Relaxed structures: PbTiO3/CaSnO3 on NdScO3(001)

Each layer is strained to the substrate's lattice, and an alloy is one ordered cell. In a superlattice, the layers' middles were held while the interfaces relaxed.

Bulk CaSnO3, strained in its (001) plane, started from a⁻a⁻c⁻ tilts (CaSnO3), relaxed in r2SCAN:
{"group": "Imma", "cell": {"a": 5.683, "b": 7.858, "c": 5.683}, "sites": [["Ca", "4e", 0, 0.25, 0.5215], ["O", "4e", 0, 0.25, 0.1101], ["O", "8g", 0.25, 0.061, 0.75], ["Sn", "4a", 0, 0, 0]]}

A superlattice of the two layers (11 Ca, 72 O, 13 Pb, 11 Sn and 13 Ti atoms), relaxed in r2SCAN:
120
Lattice="5.683 0 0 0 5.683 0 0 0 46.6278" pbc="T T T"
Ti 2.802 2.757 0.102
Sn 0.002 5.635 0.076
O 4.078 1.336 0.377
O 4.382 4.103 0.397
Ca 5.642 2.61 1.924
Ca 2.878 5.395 1.927
O 0.552 0.216 2.008
O 2.339 2.995 1.953
O 3.963 1.127 3.507
O 4.544 3.979 3.501
Sn 5.665 0.002 3.937
Sn 2.851 2.831 3.927
O 1.144 1.683 4.342
O 1.691 4.516 4.316
Ca 2.771 0.269 5.858
O 3.441 2.613 5.872
Ca 0.066 3.112 5.868
O 5.081 5.451 5.876
O 1.147 1.686 7.401
O 1.695 4.527 7.401
Sn 0 0 7.818
Sn 2.841 2.841 7.818
O 3.988 1.156 8.234
O 4.536 3.997 8.234
O 0.591 0.222 9.772
Ca 5.621 2.569 9.772
O 2.251 3.064 9.772
Ca 2.904 5.411 9.772
O 3.988 1.156 11.31
O 4.536 3.997 11.31
Sn 0 0 11.726
Sn 2.841 2.841 11.726
O 1.147 1.686 12.143
O 1.695 4.527 12.143
Ca 2.779 0.272 13.681
O 3.432 2.619 13.681
Ca 0.062 3.114 13.681
O 5.092 5.461 13.681
O 1.146 1.684 15.2
O 1.692 4.531 15.224
Sn 5.676 0.008 15.629
Sn 2.838 2.839 15.626
O 3.98 1.155 16.048
O 4.529 4.003 16.058
O 0.574 0.244 17.578
Ca 5.609 2.593 17.61
O 2.245 3.043 17.569
Ca 2.886 5.401 17.577
O 3.975 1.172 19.134
O 4.486 4.028 19.152
Sn 5.67 0.009 19.522
Sn 2.801 2.83 19.526
O 1.649 4.514 19.838
O 1.072 1.741 19.936
O 3.286 2.767 21.517
O 5.348 5.498 21.538
Pb 2.792 0.158 21.556
Ca 0.007 3.097 21.603
O 1.292 1.447 23.194
O 1.48 4.208 23.229
Ti 5.65 0.188 23.411
Ti 2.89 3.017 23.405
O 4.217 1.321 23.59
O 4.319 4.143 23.597
Pb 2.848 0.283 25.398
O 2.668 2.711 25.357
Pb 0.044 3.124 25.368
O 0.184 5.567 25.356
O 4.262 1.336 27.184
O 4.266 4.185 27.183
Ti 0.007 0.168 27.29
Ti 2.856 3.013 27.289
O 1.428 1.332 27.416
O 1.424 4.178 27.413
Pb 2.839 0.21 29.248
O 2.995 2.748 29.228
Pb 0.032 3.052 29.244
O 5.531 5.591 29.228
O 1.42 1.421 31.037
O 1.421 4.263 31.037
Ti 0 0 31.163
Ti 2.841 2.841 31.163
O 4.262 1.42 31.29
O 4.263 4.262 31.29
O 0.16 0 33.097
Pb 2.873 0 33.097
O 2.682 2.841 33.097
Pb 5.651 2.842 33.097
O 4.262 1.42 34.903
O 4.263 4.262 34.903
Ti 0 0 35.03
Ti 2.841 2.841 35.03
O 1.42 1.421 35.156
O 1.421 4.263 35.156
Pb 2.81 0 36.963
O 5.523 0 36.963
Pb 0.032 2.841 36.963
O 3.001 2.842 36.963
O 1.422 1.51 38.783
O 1.418 4.354 38.78
Ti 2.862 2.694 38.901
Ti 5.666 5.538 38.887
O 4.261 1.487 38.998
O 4.266 4.331 38.997
O 0.147 0.132 40.835
Pb 0.043 2.571 40.82
O 2.694 2.981 40.833
Pb 2.818 5.4 40.823
O 4.277 1.519 42.638
O 4.259 4.353 42.649
Ti 2.872 2.682 42.796
Ti 5.658 5.536 42.755
O 1.417 1.542 42.877
O 1.418 4.377 42.889
O 5.472 0.158 44.684
Pb 0.017 2.655 44.65
O 3.047 2.946 44.722
Pb 2.804 5.44 44.673
O 1.275 1.66 46.485
O 1.648 4.444 46.485
